Relaxed structures: P63/mmc ZrNi3(10-10) on Fm-3m PbSe(100)

4 cells of ZrNi3(10-10) on 5 of PbSe(100), with [0001] along [011]; the film is strained by +3.5% and +1.9% in the plane and −2.1% along its normal. The learned potential PET-MAD placed the film on the substrate, for up to three pairs of terminations. DFT then relaxed up to 6 Å on each side of the interface, with the rest of the substrate held and the rest of the film rigid, and the same atoms of each slab alone.

The interface (72 Ni, 40 Pb, 40 Se and 24 Zr atoms), relaxed in r2SCAN+rVV10:
176
Lattice="4.3452 0 0 0 21.726 0 0 0 50.4" pbc="T T F"
Pb 2.167 2.171 7.426
Se 4.343 4.338 7.405
Pb 2.167 6.516 7.426
Se 4.343 8.683 7.405
Pb 2.167 10.861 7.426
Se 4.343 13.028 7.405
Pb 2.167 15.206 7.426
Se 4.343 17.373 7.405
Pb 2.167 19.552 7.426
Se 4.343 21.718 7.405
Pb 4.342 0 10.303
Se 2.168 2.169 10.31
Pb 4.342 4.345 10.303
Se 2.168 6.514 10.31
Pb 4.342 8.69 10.303
Se 2.168 10.859 10.31
Pb 4.342 13.035 10.303
Se 2.168 15.204 10.31
Pb 4.342 17.381 10.303
Se 2.168 19.55 10.31
Se 0 0 13.512
Pb 2.173 2.173 13.512
Se 0 4.345 13.512
Pb 2.173 6.518 13.512
Se 0 8.69 13.512
Pb 2.173 10.863 13.512
Se 0 13.036 13.512
Pb 2.173 15.208 13.512
Se 0 17.381 13.512
Pb 2.173 19.553 13.512
Pb 0 0 16.585
Se 2.173 2.173 16.585
Pb 0 4.345 16.585
Se 2.173 6.518 16.585
Pb 0 8.69 16.585
Se 2.173 10.863 16.585
Pb 0 13.036 16.585
Se 2.173 15.208 16.585
Pb 0 17.381 16.585
Se 2.173 19.553 16.585
Se 0 0 19.657
Pb 2.173 2.173 19.657
Se 0 4.345 19.657
Pb 2.173 6.518 19.657
Se 0 8.69 19.657
Pb 2.173 10.863 19.657
Se 0 13.036 19.657
Pb 2.173 15.208 19.657
Se 0 17.381 19.657
Pb 2.173 19.553 19.657
Pb 0 0 22.73
Se 2.173 2.173 22.73
Pb 0 4.345 22.73
Se 2.173 6.518 22.73
Pb 0 8.69 22.73
Se 2.173 10.863 22.73
Pb 0 13.036 22.73
Se 2.173 15.208 22.73
Pb 0 17.381 22.73
Se 2.173 19.553 22.73
Se 4.338 0.003 25.748
Pb 2.159 2.295 25.692
Se 4.336 4.342 25.708
Pb 2.159 6.595 25.724
Se 4.336 8.693 25.738
Pb 2.159 10.839 25.722
Se 4.337 13.049 25.721
Pb 2.158 15.129 25.739
Se 4.338 17.38 25.738
Pb 2.159 19.469 25.691
Pb 4.268 0.078 28.699
Se 2.093 10.872 28.731
Se 2.093 6.375 28.765
Se 2.09 15.267 29.138
Se 2.091 19.798 29.138
Se 2.092 2.112 29.16
Pb 4.265 4.245 29.2
Pb 4.264 17.683 29.184
Pb 4.263 13.062 29.291
Pb 4.262 8.603 29.474
Zr 2.09 0.28 31.285
Ni 2.089 3.028 31.343
Zr 2.089 5.827 31.332
Zr 2.089 11.129 31.313
Ni 2.088 13.916 31.328
Zr 2.089 16.573 31.433
Ni 2.089 19.28 31.388
Ni 2.088 8.473 31.541
Ni 4.261 1.801 32.005
Ni 4.261 4.271 31.981
Ni 4.261 12.649 32.011
Ni 4.261 18.069 32.002
Ni 4.262 20.531 31.997
Ni 4.261 7.271 32.075
Ni 4.261 9.677 32.07
Ni 4.261 15.066 32.08
Ni 2.088 1.747 33.416
Ni 2.088 4.236 33.407
Ni 2.088 12.672 33.408
Ni 2.088 20.578 33.439
Ni 2.088 7.177 33.532
Ni 2.087 9.735 33.532
Ni 2.088 15.13 33.478
Ni 2.088 18.098 33.473
Zr 4.261 0.305 34.127
Ni 4.26 3.023 34.119
Ni 4.26 19.316 34.132
Zr 4.26 5.713 34.165
Ni 4.26 8.46 34.198
Zr 4.26 11.192 34.177
Ni 4.26 13.869 34.168
Zr 4.26 16.603 34.17
Zr 2.087 3.016 35.724
Zr 2.087 19.327 35.74
Ni 2.087 0.309 35.778
Ni 2.087 5.727 35.789
Zr 2.087 8.453 35.774
Ni 2.087 11.176 35.791
Zr 2.087 13.88 35.752
Ni 2.087 16.603 35.791
Ni 4.259 1.549 36.479
Ni 4.26 4.496 36.479
Ni 4.259 6.98 36.479
Ni 4.26 9.928 36.479
Ni 4.259 12.412 36.479
Ni 4.26 15.359 36.479
Ni 4.259 17.843 36.479
Ni 4.26 20.791 36.479
Ni 2.087 1.549 37.887
Ni 2.087 4.496 37.886
Ni 2.087 6.98 37.887
Ni 2.087 9.928 37.886
Ni 2.087 12.412 37.887
Ni 2.087 15.359 37.886
Ni 2.087 17.843 37.887
Ni 2.087 20.791 37.886
Ni 4.26 0.308 38.581
Zr 4.26 3.022 38.612
Ni 4.26 5.739 38.581
Zr 4.26 8.454 38.612
Ni 4.26 11.171 38.581
Zr 4.26 13.885 38.612
Ni 4.26 16.602 38.581
Zr 4.26 19.317 38.612
Zr 2.088 0.307 40.213
Ni 2.087 3.023 40.202
Zr 2.088 5.739 40.213
Ni 2.087 8.455 40.202
Zr 2.088 11.17 40.213
Ni 2.087 13.886 40.202
Zr 2.088 16.602 40.213
Ni 2.087 19.318 40.202
Ni 4.261 1.741 40.882
Ni 4.261 4.305 40.882
Ni 4.261 7.172 40.882
Ni 4.261 9.737 40.882
Ni 4.261 12.604 40.882
Ni 4.261 15.168 40.882
Ni 4.261 18.035 40.882
Ni 4.261 20.6 40.882
Ni 2.088 1.806 42.353
Ni 2.089 4.239 42.354
Ni 2.088 7.238 42.353
Ni 2.089 9.67 42.354
Ni 2.088 12.669 42.353
Ni 2.089 15.102 42.354
Ni 2.088 18.101 42.353
Ni 2.089 20.533 42.354
Ni 4.26 3.022 42.873
Ni 4.26 8.454 42.873
Ni 4.26 13.885 42.873
Ni 4.26 19.317 42.873
Zr 4.262 0.307 42.984
Zr 4.262 5.739 42.984
Zr 4.262 11.17 42.984
Zr 4.262 16.602 42.984

The strained slab of P63/mmc ZrNi3(10-10) alone (72 Ni and 24 Zr atoms), relaxed in r2SCAN+rVV10:
96
Lattice="4.3452 0 0 0 21.726 0 0 0 25.6" pbc="T T F"
Zr 2.078 0.306 6.979
Zr 2.078 5.737 6.979
Zr 2.078 11.169 6.979
Zr 2.078 16.6 6.979
Ni 2.078 3.022 7.13
Ni 2.078 8.453 7.13
Ni 2.078 13.885 7.13
Ni 2.078 19.316 7.13
Ni 4.251 1.801 7.631
Ni 4.251 4.243 7.631
Ni 4.251 7.232 7.631
Ni 4.251 9.674 7.631
Ni 4.251 12.664 7.631
Ni 4.251 15.106 7.631
Ni 4.251 18.095 7.631
Ni 4.251 20.537 7.631
Ni 2.079 1.735 9.099
Ni 2.079 4.308 9.099
Ni 2.079 7.167 9.099
Ni 2.079 9.739 9.099
Ni 2.079 12.598 9.099
Ni 2.079 15.171 9.099
Ni 2.079 18.03 9.099
Ni 2.079 20.602 9.099
Zr 4.251 0.306 9.766
Ni 4.251 3.022 9.773
Zr 4.251 5.737 9.766
Ni 4.251 8.453 9.773
Zr 4.251 11.169 9.766
Ni 4.251 13.885 9.773
Zr 4.251 16.6 9.766
Ni 4.251 19.316 9.773
Ni 2.078 0.305 11.408
Zr 2.078 3.021 11.366
Ni 2.078 5.737 11.408
Zr 2.078 8.453 11.366
Ni 2.078 11.168 11.408
Zr 2.078 13.884 11.366
Ni 2.078 16.6 11.408
Zr 2.078 19.316 11.366
Ni 4.25 1.548 12.097
Ni 4.251 4.495 12.097
Ni 4.25 6.979 12.097
Ni 4.251 9.926 12.097
Ni 4.25 12.411 12.097
Ni 4.251 15.358 12.097
Ni 4.25 17.842 12.097
Ni 4.251 20.789 12.097
Ni 2.078 1.548 13.505
Ni 2.078 4.495 13.504
Ni 2.078 6.979 13.505
Ni 2.078 9.926 13.504
Ni 2.078 12.411 13.505
Ni 2.078 15.358 13.504
Ni 2.078 17.842 13.505
Ni 2.078 20.789 13.504
Ni 4.251 0.306 14.199
Zr 4.252 3.021 14.23
Ni 4.251 5.738 14.199
Zr 4.252 8.453 14.23
Ni 4.251 11.169 14.199
Zr 4.252 13.884 14.23
Ni 4.251 16.601 14.199
Zr 4.252 19.316 14.23
Zr 2.08 0.306 15.832
Ni 2.079 3.022 15.82
Zr 2.08 5.737 15.832
Ni 2.079 8.453 15.82
Zr 2.08 11.169 15.832
Ni 2.079 13.885 15.82
Zr 2.08 16.6 15.832
Ni 2.079 19.316 15.82
Ni 4.252 1.74 16.5
Ni 4.252 4.304 16.5
Ni 4.252 7.171 16.5
Ni 4.252 9.735 16.5
Ni 4.252 12.602 16.5
Ni 4.252 15.167 16.5
Ni 4.252 18.034 16.5
Ni 4.252 20.598 16.5
Ni 2.079 1.805 17.971
Ni 2.08 4.237 17.972
Ni 2.079 7.236 17.971
Ni 2.08 9.669 17.972
Ni 2.079 12.668 17.971
Ni 2.08 15.1 17.972
Ni 2.079 18.099 17.971
Ni 2.08 20.532 17.972
Ni 4.251 3.021 18.491
Ni 4.251 8.452 18.491
Ni 4.251 13.884 18.491
Ni 4.251 19.315 18.491
Zr 4.254 0.306 18.602
Zr 4.254 5.737 18.602
Zr 4.254 11.169 18.602
Zr 4.254 16.6 18.602

The interface (72 Ni, 40 Pb, 40 Se and 24 Zr atoms), relaxed in r2SCAN+rVV10:
176
Lattice="4.3452 0 0 0 21.726 0 0 0 50.4" pbc="T T F"
Pb 2.167 2.171 7.476
Se 4.343 4.338 7.455
Pb 2.167 6.516 7.476
Se 4.343 8.683 7.455
Pb 2.167 10.861 7.476
Se 4.343 13.028 7.455
Pb 2.167 15.206 7.476
Se 4.343 17.373 7.455
Pb 2.167 19.552 7.476
Se 4.343 21.718 7.455
Pb 4.342 0 10.353
Se 2.168 2.169 10.361
Pb 4.342 4.345 10.353
Se 2.168 6.514 10.361
Pb 4.342 8.69 10.353
Se 2.168 10.859 10.361
Pb 4.342 13.035 10.353
Se 2.168 15.204 10.361
Pb 4.342 17.381 10.353
Se 2.168 19.55 10.361
Se 0 0 13.562
Pb 2.173 2.173 13.562
Se 0 4.345 13.562
Pb 2.173 6.518 13.562
Se 0 8.69 13.562
Pb 2.173 10.863 13.562
Se 0 13.036 13.562
Pb 2.173 15.208 13.562
Se 0 17.381 13.562
Pb 2.173 19.553 13.562
Pb 0 0 16.635
Se 2.173 2.173 16.635
Pb 0 4.345 16.635
Se 2.173 6.518 16.635
Pb 0 8.69 16.635
Se 2.173 10.863 16.635
Pb 0 13.036 16.635
Se 2.173 15.208 16.635
Pb 0 17.381 16.635
Se 2.173 19.553 16.635
Se 0 0 19.707
Pb 2.173 2.173 19.707
Se 0 4.345 19.707
Pb 2.173 6.518 19.707
Se 0 8.69 19.707
Pb 2.173 10.863 19.707
Se 0 13.036 19.707
Pb 2.173 15.208 19.707
Se 0 17.381 19.707
Pb 2.173 19.553 19.707
Pb 0 0 22.78
Se 2.173 2.173 22.78
Pb 0 4.345 22.78
Se 2.173 6.518 22.78
Pb 0 8.69 22.78
Se 2.173 10.863 22.78
Pb 0 13.036 22.78
Se 2.173 15.208 22.78
Pb 0 17.381 22.78
Se 2.173 19.553 22.78
Pb 2.143 2.172 25.696
Se 0.039 4.35 25.668
Pb 2.145 6.6 25.746
Se 0.054 8.691 25.734
Se 0.049 17.363 25.731
Se 0.033 21.69 25.67
Pb 2.124 10.909 25.794
Se 0.06 13.03 25.752
Pb 2.121 15.194 25.793
Pb 2.138 19.49 25.751
Pb 4.281 0.482 28.775
Pb 4.28 4.111 28.785
Se 2.055 6.064 29.156
Pb 3.877 8.331 29.168
Pb 3.878 17.985 29.17
Se 2.057 20.258 29.168
Se 1.849 10.554 29.416
Pb 3.562 13.154 29.36
Se 1.85 15.75 29.417
Se 2.091 2.293 29.9
Ni 0.89 6.504 31.129
Ni 0.892 19.795 31.132
Ni 0.977 9.111 31.222
Ni 0.956 11.892 31.181
Ni 0.957 14.408 31.181
Ni 0.975 17.189 31.22
Ni 0.895 0.878 31.329
Ni 0.893 3.692 31.337
Zr 3.074 21.182 31.849
Zr 3.069 5.118 31.854
Ni 3.245 7.791 31.931
Zr 3.173 10.491 31.885
Zr 3.174 15.809 31.883
Ni 3.247 18.508 31.931
Ni 3.09 2.284 31.988
Ni 3.239 13.149 32.007
Zr 0.93 2.283 33.516
Ni 0.927 5.031 33.492
Zr 0.991 7.732 33.453
Ni 1.019 10.443 33.516
Zr 1.012 13.148 33.478
Ni 1.02 15.854 33.516
Zr 0.993 18.563 33.453
Ni 0.93 21.265 33.49
Ni 3.115 0.782 34.178
Ni 3.114 3.786 34.177
Ni 3.14 6.246 34.195
Ni 3.171 9.213 34.201
Ni 3.18 11.667 34.215
Ni 3.18 14.63 34.214
Ni 3.172 17.083 34.201
Ni 3.142 20.049 34.193
Ni 0.969 0.788 35.612
Ni 0.969 3.78 35.612
Ni 0.979 6.252 35.613
Ni 0.989 9.191 35.62
Ni 0.993 11.669 35.629
Ni 0.994 14.627 35.629
Ni 0.989 17.105 35.619
Ni 0.979 20.044 35.612
Ni 3.156 5 36.308
Ni 3.156 10.432 36.308
Ni 3.156 15.863 36.308
Ni 3.156 21.295 36.308
Zr 3.155 2.285 36.364
Zr 3.155 7.716 36.364
Zr 3.155 13.148 36.364
Zr 3.155 18.579 36.364
Zr 0.983 5.001 37.896
Zr 0.983 10.432 37.896
Zr 0.983 15.864 37.896
Zr 0.983 21.295 37.896
Ni 0.983 2.285 37.951
Ni 0.983 7.717 37.951
Ni 0.983 13.148 37.951
Ni 0.983 18.579 37.951
Ni 3.156 1.048 38.641
Ni 3.155 3.523 38.64
Ni 3.156 6.48 38.641
Ni 3.155 8.954 38.64
Ni 3.156 11.911 38.641
Ni 3.155 14.386 38.64
Ni 3.156 17.343 38.641
Ni 3.155 19.817 38.64
Ni 0.983 1.059 40.051
Ni 0.982 3.51 40.051
Ni 0.983 6.491 40.051
Ni 0.982 8.942 40.051
Ni 0.983 11.922 40.051
Ni 0.982 14.373 40.051
Ni 0.983 17.354 40.051
Ni 0.982 19.805 40.051
Ni 3.157 2.285 40.754
Zr 3.154 5 40.804
Ni 3.157 7.717 40.754
Zr 3.154 10.432 40.804
Ni 3.157 13.149 40.754
Zr 3.154 15.863 40.804
Ni 3.157 18.58 40.754
Zr 3.154 21.295 40.804
Zr 0.985 2.287 42.342
Zr 0.985 7.718 42.342
Zr 0.985 13.15 42.342
Zr 0.985 18.581 42.342
Ni 0.983 5.002 42.379
Ni 0.983 10.433 42.379
Ni 0.983 15.865 42.379
Ni 0.983 21.296 42.379
Ni 3.158 0.815 42.955
Ni 3.156 3.754 42.955
Ni 3.158 6.246 42.955
Ni 3.156 9.185 42.955
Ni 3.158 11.678 42.955
Ni 3.156 14.617 42.955
Ni 3.158 17.109 42.955
Ni 3.156 20.048 42.955

The strained slab of P63/mmc ZrNi3(10-10) alone (72 Ni and 24 Zr atoms), relaxed in r2SCAN+rVV10:
96
Lattice="4.3452 0 0 0 21.726 0 0 0 25.6" pbc="T T F"
Ni 1.011 1.037 6.944
Ni 1.011 3.528 6.944
Ni 1.011 6.468 6.945
Ni 1.011 8.959 6.944
Ni 1.011 11.9 6.945
Ni 1.011 14.391 6.944
Ni 1.011 17.331 6.944
Ni 1.011 19.823 6.944
Ni 3.183 2.282 7.497
Ni 3.183 7.713 7.497
Ni 3.183 13.145 7.497
Ni 3.183 18.577 7.497
Zr 3.183 4.997 7.604
Zr 3.183 10.429 7.604
Zr 3.183 15.86 7.604
Zr 3.183 21.292 7.604
Zr 1.011 2.282 9.113
Zr 1.011 7.713 9.113
Zr 1.011 13.145 9.113
Zr 1.011 18.576 9.113
Ni 1.011 4.998 9.162
Ni 1.011 10.429 9.162
Ni 1.011 15.861 9.162
Ni 1.011 21.292 9.162
Ni 3.183 0.8 9.881
Ni 3.183 3.764 9.881
Ni 3.183 6.231 9.881
Ni 3.183 9.195 9.881
Ni 3.183 11.663 9.881
Ni 3.183 14.627 9.881
Ni 3.183 17.094 9.881
Ni 3.183 20.058 9.882
Ni 1.011 0.802 11.281
Ni 1.011 3.762 11.281
Ni 1.011 6.233 11.281
Ni 1.011 9.194 11.281
Ni 1.011 11.665 11.281
Ni 1.011 14.625 11.281
Ni 1.011 17.096 11.281
Ni 1.011 20.056 11.281
Zr 3.183 2.282 12.034
Ni 3.184 4.997 11.978
Zr 3.183 7.713 12.034
Ni 3.184 10.429 11.978
Zr 3.183 13.145 12.034
Ni 3.184 15.86 11.978
Zr 3.183 18.576 12.034
Ni 3.184 21.292 11.978
Ni 1.011 2.282 13.621
Zr 1.011 4.998 13.566
Ni 1.011 7.713 13.621
Zr 1.011 10.429 13.566
Ni 1.011 13.145 13.621
Zr 1.011 15.86 13.566
Ni 1.011 18.576 13.621
Zr 1.011 21.292 13.566
Ni 3.184 1.045 14.311
Ni 3.183 3.52 14.31
Ni 3.184 6.477 14.311
Ni 3.183 8.951 14.31
Ni 3.184 11.908 14.311
Ni 3.183 14.383 14.31
Ni 3.184 17.34 14.311
Ni 3.183 19.814 14.31
Ni 1.01 1.056 15.722
Ni 1.01 3.507 15.721
Ni 1.01 6.488 15.722
Ni 1.01 8.939 15.721
Ni 1.01 11.919 15.722
Ni 1.01 14.37 15.721
Ni 1.01 17.351 15.722
Ni 1.01 19.802 15.721
Ni 3.184 2.282 16.424
Ni 3.184 7.714 16.424
Ni 3.184 13.145 16.424
Ni 3.184 18.577 16.424
Zr 3.182 4.997 16.475
Zr 3.182 10.429 16.475
Zr 3.182 15.86 16.475
Zr 3.182 21.292 16.475
Zr 1.013 2.284 18.012
Ni 1.01 4.999 18.049
Zr 1.013 7.715 18.012
Ni 1.01 10.43 18.049
Zr 1.013 13.147 18.012
Ni 1.01 15.862 18.049
Zr 1.013 18.578 18.012
Ni 1.01 21.293 18.049
Ni 3.185 0.812 18.625
Ni 3.183 3.751 18.625
Ni 3.185 6.243 18.625
Ni 3.183 9.182 18.625
Ni 3.185 11.675 18.625
Ni 3.183 14.614 18.625
Ni 3.185 17.106 18.625
Ni 3.183 20.045 18.625
